Relaxed surfaces of TbNi4B (P6/mmm)

Miller indices refer to the conventional cell with roughly a = 4.9 Å, c = 6.9 Å. A slab's termination, or an adsorbate's site, needn't be the most stable one. Unless it was free, the lattice is the bulk crystal's, which may come from another functional.

A (0001) slab (4 B, 16 Ni and 4 Tb atoms), relaxed in r2SCAN with the first 9 atoms held:
24
Lattice="4.9439 0 0 -2.472 4.2816 0 0 0 27.1397" pbc="T T F"
Tb 0 0 11.132
B 2.472 1.427 11.132
B 0 2.854 11.132
Ni 2.472 0 12.565
Ni -1.236 2.141 12.565
Ni 1.236 2.141 12.565
Tb 0 0 14.574
Ni 2.472 1.427 14.574
Ni 0 2.854 14.574
Tb 0 0 7.664
Ni 2.472 1.427 7.735
Ni 0 2.854 7.735
Ni 2.472 0 9.697
Ni -1.236 2.141 9.697
Ni 1.236 2.141 9.697
Ni 2.472 0 16.561
Ni -1.236 2.141 16.561
Ni 1.236 2.141 16.561
B 2.472 1.427 18.015
B 0 2.854 18.015
Tb 0 0 18.12
Ni 2.472 0 19.395
Ni -1.236 2.141 19.395
Ni 1.236 2.141 19.395

A (10-10) slab (6 B, 24 Ni and 6 Tb atoms), relaxed in r2SCAN with the first 12 atoms held:
36
Lattice="4.9439 0 0 0 6.8842 0 0 0 26.7975" pbc="T T F"
Tb 2.472 0 11.972
Ni 0 2.009 11.972
Tb 2.472 3.442 11.972
Ni 0 4.875 11.972
Ni 0 0 13.399
B 0 3.442 13.399
Ni 1.236 2.009 14.112
Ni 3.708 2.009 14.112
Ni 1.236 4.875 14.112
Ni 3.708 4.875 14.112
Ni 2.472 0 14.826
B 2.472 3.442 14.826
Tb 0 3.442 7.624
Ni 2.472 1.962 7.724
Ni 2.472 4.922 7.724
Tb 0 0 7.951
B 2.472 3.442 8.97
Ni 2.472 0 9.12
Ni 1.227 2.027 9.808
Ni 3.717 2.027 9.808
Ni 1.227 4.858 9.808
Ni 3.717 4.858 9.808
B 0 3.442 10.522
Ni 0 0 10.581
Tb 0 0 16.203
Tb 0 3.442 16.247
Ni 2.472 1.982 16.261
Ni 2.472 4.902 16.261
B 2.472 3.442 17.693
Ni 2.472 0 17.959
Ni 1.221 2.083 18.388
Ni 3.723 2.083 18.388
Ni 1.221 4.801 18.388
Ni 3.723 4.801 18.388
Ni 0 0 18.717
B 0 3.442 18.978

A (10-11) slab (12 B, 48 Ni and 12 Tb atoms), relaxed in r2SCAN:
72
Lattice="8.4756 0 0 -2.8839 9.458 0 0 0 26.2873" pbc="T T F"
Tb 2.667 0.809 7.731
Ni 5.536 4.247 8.491
Ni 1.757 8.469 8.549
Ni 4.055 9.012 8.494
Ni 3.312 3.412 8.553
Ni 0.193 1.348 8.806
B 1.37 2.963 8.823
Ni -0.454 3.735 8.833
Ni -1.196 6.1 8.83
B -0.106 7.758 8.818
Ni -1.987 8.445 8.801
Tb 4.057 6.391 9.453
Tb 5.588 1.712 9.588
B 1.355 0.413 10.118
B -0.061 5.152 10.114
Ni 1.78 4.418 10.156
Ni 1.049 6.785 10.152
Ni 2.527 2.041 10.279
Ni 0.344 9.168 10.276
Ni 6.507 4.57 10.594
Ni 5.063 9.294 10.603
Ni 4.154 3.886 10.716
Ni 2.734 8.548 10.703
Tb -0.067 2.578 11.321
Tb -1.539 7.269 11.305
Ni 2.715 5.997 11.861
Ni 4.131 1.258 11.968
Ni 1.79 0.539 12.081
Ni 0.383 5.291 12.074
Ni 6.494 0.692 12.396
Ni 5.782 3.059 12.398
Ni 5.05 5.413 12.395
Ni 4.32 7.773 12.392
B 6.957 4.706 12.543
B 5.492 9.426 12.553
Tb 1.263 8.111 13.135
Tb 2.71 3.438 13.152
B 6.957 2.123 13.734
B 5.493 6.843 13.745
Ni 0.363 1.399 13.891
Ni -0.346 3.775 13.896
Ni -1.076 6.135 13.892
Ni -1.809 8.49 13.889
Ni 5.068 1.552 14.206
Ni 3.591 6.258 14.213
Ni 2.727 0.833 14.319
Ni 1.258 5.552 14.426
Tb 5.513 4.28 14.982
Tb 4.041 8.971 14.967
Ni 1.239 3.001 15.585
Ni -0.18 7.663 15.572
Ni 7.386 2.255 15.684
Ni 5.943 6.978 15.693
Ni 4.331 0.05 16.009
Ni 3.63 2.381 16.011
Ni 2.925 4.764 16.135
Ni 2.194 7.131 16.131
B 5.503 1.678 16.169
B 4.035 6.397 16.174
Tb 1.269 0.379 16.699
Tb -0.083 5.158 16.834
Ni 6.665 0.743 17.481
Ni 5.961 3.104 17.486
B 4.08 3.791 17.469
Ni 5.17 5.449 17.457
Ni 4.428 7.814 17.454
B 2.603 8.586 17.464
Ni 2.217 3.08 17.738
Ni 0.662 8.137 17.734
Ni -0.081 2.537 17.793
Ni -1.562 7.302 17.796
Tb 4.19 1.282 18.556

A (11-22) slab (12 B, 48 Ni and 12 Tb atoms), relaxed in r2SCAN:
72
Lattice="8.4756 0 0 0 8.5631 0 0 0 27.0914" pbc="T T F"
Ni 0.32 0 7.862
Tb 1.272 4.282 8.384
B 1.387 1.498 8.48
Ni 3.255 2.209 8.506
Ni 3.255 6.355 8.506
B 1.387 7.065 8.48
Tb 5.521 0 8.594
Ni 7.952 2.125 8.727
Ni 5.483 2.97 8.68
Ni 5.483 5.593 8.68
Ni 7.952 6.438 8.727
Ni 2.515 0 9.246
Ni 7.253 4.282 9.699
Ni 1.809 2.16 10.366
Ni 1.809 6.403 10.366
Tb 8.409 0 10.504
Ni 4.186 1.407 10.515
B 8.416 2.86 10.506
B 8.416 5.703 10.506
Ni 4.186 7.156 10.515
Tb 4.07 4.282 10.625
Ni 6.515 2.143 10.704
Ni 6.515 6.42 10.704
Ni 1.097 4.282 11.339
Ni 5.782 0 11.707
Ni 0.35 2.146 12.353
Ni 0.35 6.417 12.353
Tb 2.716 0 12.516
B 6.94 1.43 12.536
Tb 6.952 4.282 12.535
B 6.94 7.133 12.536
Ni 2.683 2.843 12.59
Ni 2.683 5.72 12.59
Ni 5.053 2.133 12.721
Ni 5.053 6.43 12.721
Ni 8.103 0 13.364
Ni 4.346 4.282 13.728
Ni 7.397 2.149 14.37
Ni 7.397 6.414 14.37
Ni 1.291 1.439 14.501
Ni 1.291 7.124 14.501
Tb 5.498 0 14.557
B 5.509 2.851 14.555
Tb 1.257 4.282 14.576
B 5.509 5.712 14.555
Ni 3.623 2.135 14.738
Ni 3.623 6.428 14.738
Ni 6.667 4.282 15.384
Ni 2.877 0 15.753
Ni 5.934 2.138 16.387
Ni 5.934 6.425 16.387
Tb 8.379 0 16.466
B 4.033 1.421 16.586
Ni 8.264 2.874 16.577
Tb 4.04 4.282 16.587
Ni 8.264 5.689 16.577
B 4.033 7.142 16.586
Ni 2.165 2.122 16.726
Ni 2.165 6.441 16.726
Ni 5.196 0 17.392
Ni 1.458 4.282 17.845
Ni 6.966 1.311 18.411
Ni 4.498 2.156 18.365
Ni 4.498 6.407 18.365
Ni 6.966 7.252 18.411
Tb 6.928 4.282 18.497
Ni 0.719 2.073 18.585
B 2.587 2.784 18.612
B 2.587 5.78 18.612
Ni 0.719 6.49 18.585
Tb 2.701 0 18.708
Ni 3.654 4.282 19.229
